Relaxed structures from a DFT study of these cases:
- Ge on In's site with added H near the interface of amorphous HfO2 on amorphous In3GaZn2O8
- Ge on In's site near the interface of amorphous HfO2 on amorphous In3GaZn2O8

They can include metastable forms and reference structures, such as a clean host or a free molecule. Learned potentials proposed many of the starting structures, and made any amorphous part.

A periodic cell (Ga10GeHf40In29O160Zn20, charge +1), relaxed in r2SCAN:
260
Lattice="11 0 0 0 11 0 0 0 26.6804" pbc="T T T"
O 7.913 0.955 -0.001
O 4.343 5.733 0.335
In 1.721 9.25 0.274
O 5.044 0.018 0.541
Ga 0.845 4.078 0.75
O 3.47 8.258 0.744
In 9.629 1.833 0.95
O 10.521 5.395 0.93
Zn 5.031 1.89 1.073
O 0.404 7.783 1.143
O 6.988 5.311 1.435
Zn 6.91 7.409 1.432
O 7.427 9.634 1.479
O 8.86 7.339 1.622
In 9.627 9.387 1.805
O 0.574 2.616 1.926
O 0.715 10.196 1.942
In 1.868 0.946 2.015
O 1.935 5.032 2.025
In 4.849 9.506 1.969
In 3.653 6.5 2.11
Zn 7.213 0.437 2.181
In 8.872 5.261 2.329
O 3.547 2.168 2.42
Zn 5.903 4.12 2.443
Ga 0.727 6.45 2.416
O 9.234 0.403 2.486
O 6.384 2.272 2.523
O 9.118 3.198 2.757
O 5.379 7.609 2.777
O 3.132 10.41 2.998
Zn 3.009 3.794 3.328
O 2.117 7.316 3.326
O 4.584 5.016 3.486
O 5.81 10.717 3.523
O 10.512 5.888 3.685
Zn 4.291 0.891 3.799
In 1.562 9.227 3.762
O 10.292 9.09 3.927
Zn 7.728 2.411 3.955
In 10.972 3.423 3.956
O 0.697 1.301 4.244
O 7.883 5.632 4.234
In 9.966 0.143 4.514
In 5.783 6.568 4.644
In 9.243 7.374 4.669
O 1.852 3.858 4.874
O 7.284 8.088 4.92
O 8.031 0.704 4.964
In 6.662 9.961 5.29
O 3.542 1.406 5.454
O 9.77 3.647 5.626
O 7.026 3.098 5.671
Ga 8.065 4.647 5.834
O 3.877 6.876 5.763
O 1.876 9.144 5.854
In 1.565 1.368 6.179
In 2.624 5.235 6.245
O 4.758 9.742 6.346
O 6.288 5.494 6.358
O 10.734 0.089 6.519
O 9.864 7.971 6.568
Ga 3.441 8.45 6.557
Ga 4.273 0.467 6.866
Zn 5.472 3.612 6.869
In 7.625 1.456 6.962
Zn 0.288 9.205 6.97
O 7.442 10.384 7.192
O 5.566 1.618 7.439
O 8.799 5.341 7.416
O 0.966 5.542 7.426
In 10.517 3.988 7.643
O 3.814 4.237 7.574
O 2.716 0.394 7.827
O 0.861 2.333 7.928
Ga 9.06 7.08 7.916
O 9.076 2.36 8.082
Zn 6.293 6.117 8.142
O 3.113 8.114 8.445
In 10.349 0.635 8.543
O 7.462 7.568 8.738
O 6.335 4.206 8.861
O 0.526 9.733 8.886
Zn 1.166 6.485 9.044
In 6.99 9.687 9.053
O 10.307 7.1 9.308
Zn 2.115 2.057 9.389
In 2.654 9.999 9.413
Zn 5.433 1.312 9.45
In 4.381 4.418 9.647
O 9.024 10.111 9.647
O 4.944 10.41 9.563
O 7.295 1.304 9.708
In 8.028 3.416 9.771
O 10.037 4.316 9.787
O 5.101 6.627 9.78
O 3.988 2.413 9.907
O 2.742 5.676 10.135
Ge 3.467 7.384 10.147
Ga 10.346 8.866 10.188
O 10.454 1.224 10.508
O 1.602 7.781 10.579
O 2.344 0.456 10.801
Ga 9.709 5.939 10.836
O 1.672 3.028 11.131
In 6.89 7.118 11.064
O 6.728 9.183 11.116
In 8.513 0.625 11.247
O 7.929 5.301 11.169
O 9.088 7.703 11.34
O 3.731 8.768 11.275
Ga 5.149 10.037 11.545
In 10.644 3.062 11.647
Zn 0.747 0.346 11.843
O 8.54 2.745 11.769
O 10.932 9.556 11.907
In 3.597 1.916 11.971
O 4.107 4.099 12.021
In 2.092 4.824 12.084
O 10.901 5.289 12.127
O 5.442 0.841 12.189
O 5.498 6.756 12.607
In 1.427 8.208 12.686
Zn 8.065 4.241 12.932
O 10.8 1.442 13.128
In 9.194 8.815 13.123
O 8.171 10.732 13.052
Ga 5.042 5.121 13.229
O 2.256 6.402 13.427
O 2.613 0.991 13.571
O 5.14 9.806 13.565
O 6.396 4.02 13.768
O 1.171 3.836 13.873
O 10.735 7.538 13.856
Zn 5.86 8.021 14.026
Hf 6.325 0.38 14.22
O 7.748 7.87 14.181
O 9.272 4.636 14.372
Hf 0.094 5.621 14.367
Zn 3.361 10.354 14.364
O 2.3 8.73 14.56
Zn 9.714 0.681 14.664
Hf 1.141 1.98 14.697
O 4.333 5.286 14.958
O 5.211 1.906 15.069
O 0.431 10.895 15.349
O 8.011 0.421 15.423
Hf 3.114 6.954 15.359
O 10.377 2.392 15.648
Zn 8.341 6.756 15.568
O 4.873 7.947 15.691
Hf 5.828 3.899 15.751
O 1.533 5.794 15.926
O 5.732 10.688 16.096
O 2.433 2.376 16.209
O 10.048 5.983 16.23
O 6.984 5.452 16.336
O 3.041 10.728 16.291
O 7.5 2.823 16.374
Hf 9.267 3.902 16.39
Hf 1.313 9.734 16.698
Hf 4.309 1.202 16.821
O 7.627 7.923 17.085
O 2.433 7.847 17.245
Hf 5.798 8.919 17.201
Hf 7.801 0.959 17.342
O 4.647 3.392 17.306
O 10.764 8.294 17.396
O 0.114 4.093 17.588
Hf 0.639 6.431 17.674
O 9.481 10.697 17.674
Hf 2.001 3.326 17.897
O 8.639 4.668 18.193
O 5.926 1.27 18.273
O 9.224 2.082 18.29
Hf 7.09 6.02 18.323
O 5.277 7.378 18.426
Hf 9.017 8.823 18.357
O 4.481 9.903 18.52
O 7.21 10.048 18.503
O 1.262 10.671 18.482
O 3.345 1.884 18.66
O 2.178 5.17 18.741
O 0.882 2.143 19.132
Hf 10.466 0.571 19.256
O 5.978 4.8 19.299
Hf 5.224 2.997 19.416
Hf 10.045 3.686 19.434
Hf 3.61 8.156 19.392
O 10.678 5.872 19.511
O 8.334 7.186 19.503
O 1.491 7.722 19.743
O 9.994 9.49 20.022
Hf 5.892 10.707 20.028
Hf 2.489 0.681 20.086
O 6.811 2.409 20.483
O 4.503 1.035 20.717
O 9.81 1.954 20.733
O 8.695 4.506 20.726
Hf 1.526 5.778 20.65
O 3.625 6.581 20.671
O 2.709 9.717 20.744
O 5.072 9.037 20.903
O 0.629 0.19 21.019
O 4.298 3.688 21.133
O 0.473 3.999 21.053
Hf 9.292 6.347 21.145
Hf 0.7 9.076 21.199
O 7.317 10.645 21.388
O 2.296 1.931 21.717
O 0.101 6.985 21.889
Hf 7.485 3.452 21.973
Hf 0.314 2.151 22.09
O 8.028 7.614 22.101
Hf 4.404 5.485 22.215
O 6.42 5.184 22.386
O 2.262 5.629 22.546
Hf 4.146 2.143 22.646
Hf 3.903 9.133 22.595
Hf 8.206 9.527 22.672
O 1.962 8.561 22.831
O 10.221 9.404 22.811
O 4.198 0.029 23.122
O 8.87 5.374 23.094
O 6.189 2.344 23.255
O 8.883 2.611 23.29
O 4.806 7.367 23.281
O 4.036 4.044 23.622
O 0.606 0.669 23.741
O 0.434 3.247 23.827
Hf 7.266 6.577 23.803
Hf 1.352 6.86 23.828
O 7.279 8.64 24.277
O 8.608 10.918 24.278
Hf 9.724 4.199 24.546
O 3.213 1.832 24.566
Hf 7.512 1.708 24.694
Hf 10.51 10.245 24.7
O 6.129 0.182 24.948
O 10.935 5.904 24.918
O 3.739 9.195 24.87
O 5.758 5.786 25.001
O 2.806 6.297 25.06
Hf 4.122 0.116 25.27
Hf 1.177 1.89 25.28
O 0.585 8.497 25.254
O 8.058 3.498 25.522
O 8.404 6.261 25.513
Hf 3.866 4.308 25.591
Hf 4.487 7.375 25.589
Hf 7.291 9.872 26.074
O 10.841 0.563 26.22
O 10.61 3.127 26.21
O 9.296 9.139 26.233
O 5.308 3.143 26.344
O 2.181 3.506 26.297
Zn 6.772 4.695 26.306
Hf 10.04 7.107 26.358
O 2.381 0.307 26.527
O 6.034 8.29 26.568

A periodic cell (Ga10GeHf40In29O160Zn20, charge +1), relaxed in r2SCAN:
260
Lattice="11 0 0 0 11 0 0 0 26.6804" pbc="T T T"
O 4.342 5.751 0.33
In 1.715 9.252 0.262
O 5.056 0.034 0.518
O 3.465 8.267 0.722
Ga 0.828 4.09 0.753
O 10.5 5.401 0.923
In 9.624 1.839 0.963
Zn 5.035 1.898 1.083
O 0.396 7.794 1.138
O 6.998 5.308 1.418
Zn 6.892 7.386 1.408
O 7.4 9.655 1.47
O 8.84 7.344 1.578
In 9.58 9.399 1.793
In 1.872 0.965 1.942
O 0.567 2.618 1.923
In 4.853 9.512 1.94
O 0.662 10.237 1.883
O 1.929 5.062 1.989
In 3.638 6.518 2.107
Zn 7.188 0.446 2.195
In 8.869 5.266 2.337
O 3.545 2.173 2.41
Zn 5.903 4.129 2.428
Ga 0.713 6.458 2.415
O 9.197 0.417 2.49
O 6.406 2.289 2.499
O 9.119 3.203 2.784
O 5.378 7.619 2.752
O 3.105 10.421 2.9
Zn 3.002 3.808 3.29
O 2.094 7.354 3.298
O 4.581 5.021 3.45
O 5.767 10.732 3.508
In 1.491 9.268 3.649
O 10.488 5.924 3.678
Zn 4.213 0.861 3.808
O 10.221 9.088 3.886
Zn 7.711 2.399 3.963
In 10.962 3.394 3.989
O 7.87 5.63 4.231
O 0.628 1.296 4.28
In 9.909 0.12 4.522
In 5.75 6.575 4.632
In 9.22 7.376 4.684
O 1.828 3.946 4.786
O 7.26 8.081 4.933
O 7.979 0.684 4.979
In 6.61 9.952 5.274
O 3.458 1.383 5.457
O 3.804 6.913 5.6
O 7.013 3.072 5.682
O 9.76 3.686 5.657
O 1.804 9.386 5.693
Ga 8.057 4.626 5.818
In 1.499 1.163 6.212
In 2.566 5.288 6.19
O 6.246 5.45 6.311
O 4.698 9.739 6.265
Ga 3.311 8.495 6.381
O 10.624 0.027 6.537
O 9.893 7.941 6.58
Ga 4.219 0.436 6.849
Zn 5.4 3.59 6.8
In 7.567 1.423 6.991
Zn 0.335 9.177 6.986
O 7.343 10.352 7.205
O 5.497 1.608 7.421
O 0.926 5.53 7.413
O 3.767 4.262 7.499
O 8.718 5.337 7.464
In 10.529 3.959 7.673
O 2.704 0.311 7.877
O 0.813 2.237 7.936
Ga 9.159 7.052 7.962
O 9.024 2.35 8.091
Zn 6.574 5.964 8.09
O 2.723 8.11 8.075
In 10.282 0.604 8.548
O 7.487 7.498 8.789
O 6.262 4.219 8.889
Zn 1.448 6.723 8.856
O 0.44 9.731 8.908
In 6.91 9.597 9.048
O 10.425 7.074 9.341
Zn 5.328 1.25 9.416
Zn 2.13 1.888 9.35
In 2.652 9.753 9.426
In 4.263 4.49 9.556
O 8.927 10.071 9.64
O 4.905 10.314 9.612
O 7.199 1.308 9.683
In 7.956 3.389 9.779
O 9.99 4.26 9.792
O 3.954 2.446 9.887
O 4.931 6.635 10.14
O 2.59 5.615 10.164
Ga 10.276 8.863 10.181
O 10.342 1.147 10.527
O 1.806 7.951 10.577
O 2.372 0.337 10.755
Ga 9.737 5.905 10.811
Ge 3.443 7.154 11.026
In 6.876 7.078 11.088
In 8.376 0.571 11.22
O 1.597 2.857 11.156
O 7.942 5.274 11.163
O 6.737 9.161 11.162
O 9.093 7.668 11.336
In 10.547 2.989 11.584
Ga 5.172 10.035 11.614
O 3.762 8.839 11.696
Zn 0.751 0.355 11.767
O 8.45 2.699 11.789
In 3.599 1.872 11.937
O 10.923 9.548 11.907
In 2.008 4.685 12.034
O 4.044 4.031 12.096
O 5.468 0.829 12.209
O 10.855 5.207 12.156
O 2.827 6.556 12.697
In 1.476 8.314 12.723
O 5.673 6.702 12.768
Zn 7.95 4.22 12.919
O 10.861 1.449 13.121
In 9.232 8.805 13.102
O 8.203 10.736 13.072
Ga 4.929 5.124 13.277
O 2.647 0.966 13.579
O 5.261 9.856 13.723
O 6.307 4.012 13.82
O 10.842 7.462 13.766
O 1.24 3.926 13.937
Zn 5.966 8.057 14.077
Hf 6.384 0.437 14.264
O 7.858 7.936 14.273
O 9.158 4.602 14.393
Hf 10.966 5.556 14.357
Zn 3.424 10.347 14.364
Zn 9.768 0.689 14.616
O 2.367 8.66 14.601
Hf 1.189 2.004 14.671
O 4.276 5.332 15.035
O 5.184 1.899 15.131
O 8.091 0.47 15.422
O 0.489 10.901 15.362
Hf 3.228 7.063 15.548
O 10.425 2.422 15.608
Zn 8.293 6.72 15.614
Hf 5.785 3.908 15.792
O 1.499 5.981 15.758
O 4.991 8.009 15.757
O 2.435 2.312 16.235
O 10.014 5.943 16.227
O 5.888 10.77 16.221
O 3.12 10.66 16.3
O 7.461 2.825 16.403
Hf 9.248 3.846 16.412
O 6.922 5.474 16.385
Hf 1.339 9.764 16.729
Hf 4.337 1.166 16.882
O 7.674 7.934 17.13
Hf 7.803 0.935 17.343
O 2.555 7.846 17.341
Hf 5.877 8.97 17.285
O 4.577 3.41 17.35
O 10.833 8.275 17.392
O 0.17 4.119 17.551
Hf 0.635 6.366 17.621
O 9.514 10.696 17.673
Hf 2.067 3.313 17.903
O 9.264 2.11 18.229
O 8.663 4.683 18.189
O 5.952 1.3 18.331
Hf 7.107 6.037 18.363
Hf 9.084 8.82 18.371
O 5.333 7.42 18.486
O 1.293 10.699 18.49
O 4.522 9.954 18.558
O 7.271 10.067 18.575
O 3.365 1.861 18.693
O 2.19 5.204 18.689
O 0.905 2.172 19.131
Hf 10.492 0.598 19.25
O 5.991 4.81 19.314
Hf 10.079 3.709 19.421
Hf 3.642 8.194 19.429
Hf 5.235 3.012 19.453
O 10.704 5.894 19.488
O 8.373 7.202 19.524
O 1.529 7.764 19.795
O 10.03 9.514 20.027
Hf 2.507 0.706 20.139
Hf 5.928 10.762 20.081
O 6.825 2.432 20.514
Hf 1.552 5.811 20.632
O 9.822 1.98 20.702
O 8.714 4.517 20.705
O 3.653 6.584 20.655
O 4.52 1.074 20.76
O 2.734 9.752 20.777
O 5.102 9.082 20.942
O 0.636 0.219 21.024
O 0.483 4.028 21.045
O 4.287 3.714 21.141
Hf 9.315 6.35 21.157
Hf 0.719 9.1 21.224
O 7.353 10.695 21.43
O 2.295 1.965 21.745
O 0.117 6.996 21.888
Hf 7.515 3.486 21.99
Hf 0.304 2.18 22.097
O 8.051 7.617 22.107
Hf 4.41 5.512 22.227
O 6.425 5.205 22.38
O 2.271 5.655 22.531
Hf 3.916 9.163 22.625
Hf 4.156 2.181 22.67
Hf 8.223 9.529 22.681
O 1.976 8.579 22.848
O 10.236 9.409 22.818
O 4.191 0.066 23.133
O 8.867 5.359 23.076
O 6.202 2.378 23.259
O 8.92 2.613 23.279
O 4.809 7.382 23.284
O 4.041 4.074 23.632
O 0.6 0.694 23.732
O 0.445 3.279 23.828
Hf 7.269 6.587 23.804
Hf 1.353 6.872 23.826
O 7.279 8.649 24.273
O 8.62 10.921 24.272
O 3.219 1.869 24.581
Hf 9.726 4.222 24.557
Hf 7.532 1.71 24.679
Hf 10.516 10.263 24.705
O 6.137 0.198 24.925
O 10.938 5.918 24.917
O 3.758 9.217 24.867
O 5.763 5.801 25
O 2.805 6.306 25.053
O 0.584 8.51 25.249
Hf 4.129 0.143 25.27
Hf 1.171 1.914 25.272
O 8.047 3.51 25.494
O 8.417 6.256 25.488
Hf 3.852 4.321 25.603
Hf 4.488 7.385 25.587
Hf 7.283 9.891 26.068
O 10.841 0.588 26.211
O 10.597 3.137 26.209
O 9.29 9.156 26.224
O 2.169 3.514 26.306
Zn 6.758 4.684 26.298
O 5.293 3.161 26.357
Hf 10.032 7.122 26.361
O 2.376 0.314 26.504
O 6.033 8.302 26.558
O 7.922 0.969 26.658

A periodic cell (Ga10GeHf40In29O160Zn20, charge +1), relaxed in r2SCAN:
260
Lattice="11 0 0 0 11 0 0 0 26.6804" pbc="T T T"
O 4.345 5.748 0.339
In 1.717 9.259 0.265
O 5.051 0.022 0.523
O 3.468 8.27 0.735
Ga 0.843 4.088 0.752
O 10.513 5.402 0.922
In 9.627 1.843 0.955
Zn 5.042 1.887 1.089
O 0.394 7.8 1.137
O 7.004 5.308 1.432
Zn 6.901 7.397 1.429
O 7.408 9.655 1.481
O 8.849 7.345 1.61
In 9.608 9.398 1.789
O 0.581 2.623 1.928
O 0.695 10.232 1.907
In 1.885 0.969 1.983
O 1.942 5.056 1.999
In 4.857 9.516 1.965
In 3.655 6.517 2.119
Zn 7.205 0.433 2.238
In 8.881 5.257 2.341
O 3.565 2.178 2.446
Zn 5.91 4.125 2.441
Ga 0.728 6.46 2.409
O 9.223 0.414 2.474
O 6.422 2.285 2.498
O 9.146 3.201 2.795
O 5.384 7.62 2.774
O 3.125 10.427 2.945
Zn 3.023 3.819 3.326
O 2.107 7.348 3.305
O 4.604 5.029 3.477
O 5.782 10.726 3.542
O 10.509 5.91 3.672
In 1.528 9.26 3.692
Zn 4.235 0.867 3.85
O 10.255 9.1 3.891
Zn 7.727 2.427 3.959
In 0.005 3.415 4.001
O 7.891 5.624 4.25
O 0.693 1.303 4.275
In 9.947 0.148 4.495
In 9.229 7.382 4.643
In 5.769 6.571 4.667
O 1.867 3.977 4.839
O 8.004 0.691 4.944
O 7.274 8.086 4.928
In 6.635 9.951 5.311
O 3.509 1.367 5.519
O 7.062 3.094 5.688
O 9.824 3.695 5.68
O 3.834 6.919 5.679
O 1.855 9.354 5.753
Ga 8.107 4.643 5.853
In 1.541 1.141 6.231
In 2.619 5.284 6.276
O 6.298 5.478 6.369
O 4.749 9.734 6.35
O 10.638 0.053 6.513
O 9.945 7.89 6.528
Ga 3.356 8.492 6.496
Ga 4.274 0.439 6.929
In 7.647 1.431 6.947
Zn 5.497 3.601 6.887
Zn 0.301 9.191 6.943
O 7.463 10.362 7.207
O 5.585 1.601 7.454
O 8.781 5.306 7.486
O 3.846 4.277 7.585
O 1.088 5.494 7.63
In 10.594 3.972 7.701
O 2.748 0.305 7.934
O 0.861 2.235 7.935
Ga 9.186 7.046 7.926
O 9.077 2.327 8.101
Zn 6.516 6.02 8.163
O 2.848 8.077 8.231
In 10.325 0.59 8.57
O 7.582 7.559 8.765
O 0.487 9.759 8.83
O 6.345 4.134 8.894
Zn 1.48 6.818 9.025
In 7.052 9.694 9.095
O 10.419 7.008 9.286
Zn 2.156 1.871 9.356
Zn 5.46 1.304 9.463
In 2.614 9.745 9.491
In 4.345 4.415 9.614
O 5.006 10.381 9.617
O 7.322 1.196 9.762
In 8.044 3.331 9.787
O 10.065 4.215 9.817
O 9.062 10.037 9.757
O 3.995 2.402 9.898
O 5.346 6.542 9.858
Ga 10.498 8.818 10.271
O 10.492 1.189 10.537
O 2.901 5.919 10.47
O 1.25 8.079 10.71
O 2.371 0.341 10.813
Ga 9.857 5.884 10.776
Ge 4.123 7.114 10.994
In 7.174 7.103 11.01
O 1.699 2.997 11.139
O 8.037 5.261 11.184
O 6.695 9.074 11.178
In 8.594 0.56 11.306
O 3.715 8.769 11.308
O 9.239 7.653 11.36
Ga 5.177 10.083 11.543
In 10.654 3.021 11.63
O 8.534 2.691 11.797
Zn 0.788 0.34 11.906
In 3.556 1.877 11.947
O 4.081 4.031 12.062
O 10.766 9.699 12.135
O 5.426 0.863 12.222
In 2.065 4.776 12.173
O 10.921 5.242 12.17
O 5.14 6.737 12.47
In 1.258 8.256 12.796
Zn 8.107 4.218 12.932
In 9.093 8.785 13.147
O 8.038 10.671 13.074
O 10.789 1.478 13.167
Ga 4.966 5.043 13.275
O 2.228 6.451 13.451
O 2.58 0.968 13.574
O 5.105 9.804 13.553
O 6.431 4.144 13.798
O 7.622 7.552 13.913
O 1.198 3.844 13.952
O 10.619 7.518 13.957
Zn 5.806 8.042 13.979
Hf 6.303 0.394 14.219
O 9.266 4.602 14.414
Hf 0.062 5.606 14.414
Zn 3.335 10.343 14.375
O 2.227 8.744 14.642
Zn 9.72 0.7 14.703
Hf 1.143 1.974 14.732
O 4.298 5.283 14.982
O 5.208 1.941 15.075
O 8.003 0.446 15.422
Hf 3.08 6.96 15.39
O 0.426 10.909 15.377
Zn 8.28 6.705 15.512
O 10.395 2.388 15.701
O 4.862 7.946 15.653
Hf 5.829 3.9 15.785
O 1.505 5.804 15.958
O 5.712 10.69 16.076
O 2.449 2.389 16.229
O 10.008 5.973 16.266
O 3.038 10.743 16.296
O 7.49 2.83 16.386
Hf 9.269 3.891 16.434
O 6.944 5.468 16.37
Hf 1.311 9.732 16.699
Hf 4.297 1.216 16.828
O 7.639 7.965 16.987
Hf 5.789 8.923 17.184
O 4.652 3.414 17.333
O 2.458 7.846 17.28
Hf 7.795 0.962 17.351
O 10.771 8.299 17.39
O 0.106 4.102 17.62
Hf 0.618 6.432 17.709
O 9.472 10.704 17.668
Hf 1.993 3.331 17.919
O 8.614 4.66 18.218
O 5.92 1.271 18.271
O 9.217 2.088 18.291
Hf 7.068 6.022 18.343
Hf 9.009 8.825 18.328
O 5.286 7.382 18.409
O 4.474 9.897 18.509
O 7.195 10.038 18.482
O 1.261 10.672 18.485
O 3.345 1.888 18.665
O 2.17 5.175 18.755
O 0.881 2.137 19.139
Hf 10.464 0.568 19.257
O 5.97 4.813 19.334
Hf 5.222 2.998 19.434
Hf 3.591 8.151 19.379
Hf 10.03 3.686 19.459
O 10.659 5.874 19.526
O 8.324 7.205 19.478
O 1.471 7.714 19.736
O 9.992 9.489 19.998
Hf 5.88 10.696 20.022
Hf 2.485 0.678 20.088
O 6.818 2.426 20.482
O 4.506 1.038 20.712
O 9.808 1.95 20.734
O 8.69 4.519 20.743
Hf 1.514 5.779 20.667
O 3.614 6.587 20.67
O 2.703 9.708 20.729
O 5.067 9.036 20.899
O 0.625 0.185 21.019
O 4.288 3.691 21.139
O 0.471 3.997 21.056
Hf 9.276 6.364 21.152
Hf 0.688 9.076 21.195
O 7.322 10.651 21.362
O 2.292 1.929 21.714
O 0.089 6.988 21.892
Hf 7.47 3.468 21.984
Hf 0.31 2.147 22.095
O 8.006 7.628 22.09
Hf 4.395 5.494 22.223
O 6.409 5.198 22.39
O 2.254 5.639 22.555
Hf 3.896 9.133 22.592
Hf 4.14 2.148 22.651
Hf 8.195 9.54 22.666
O 1.953 8.567 22.824
O 10.209 9.407 22.8
O 4.192 0.03 23.112
O 8.862 5.396 23.096
O 6.179 2.352 23.251
O 8.88 2.626 23.282
O 4.798 7.372 23.278
O 4.03 4.052 23.628
O 0.6 0.675 23.733
O 0.428 3.253 23.824
Hf 7.253 6.595 23.808
Hf 1.345 6.873 23.841
O 7.268 8.657 24.27
O 8.606 10.932 24.257
Hf 9.718 4.211 24.544
O 3.205 1.833 24.555
Hf 7.513 1.714 24.691
Hf 10.499 10.255 24.694
O 6.125 0.193 24.931
O 10.926 5.913 24.918
O 3.732 9.202 24.863
O 5.749 5.794 25.002
O 2.797 6.308 25.067
O 0.577 8.508 25.247
Hf 4.119 0.122 25.263
Hf 1.17 1.899 25.277
O 8.048 3.513 25.509
O 8.392 6.277 25.51
Hf 3.864 4.321 25.601
Hf 4.481 7.387 25.599
Hf 7.277 9.893 26.079
O 10.836 0.573 26.206
O 10.602 3.135 26.21
O 9.282 9.153 26.225
O 2.177 3.507 26.294
Zn 6.764 4.7 26.306
O 5.296 3.149 26.354
Hf 10.025 7.115 26.362
O 2.379 0.321 26.517
O 6.036 8.294 26.564
O 7.922 0.965 26.654
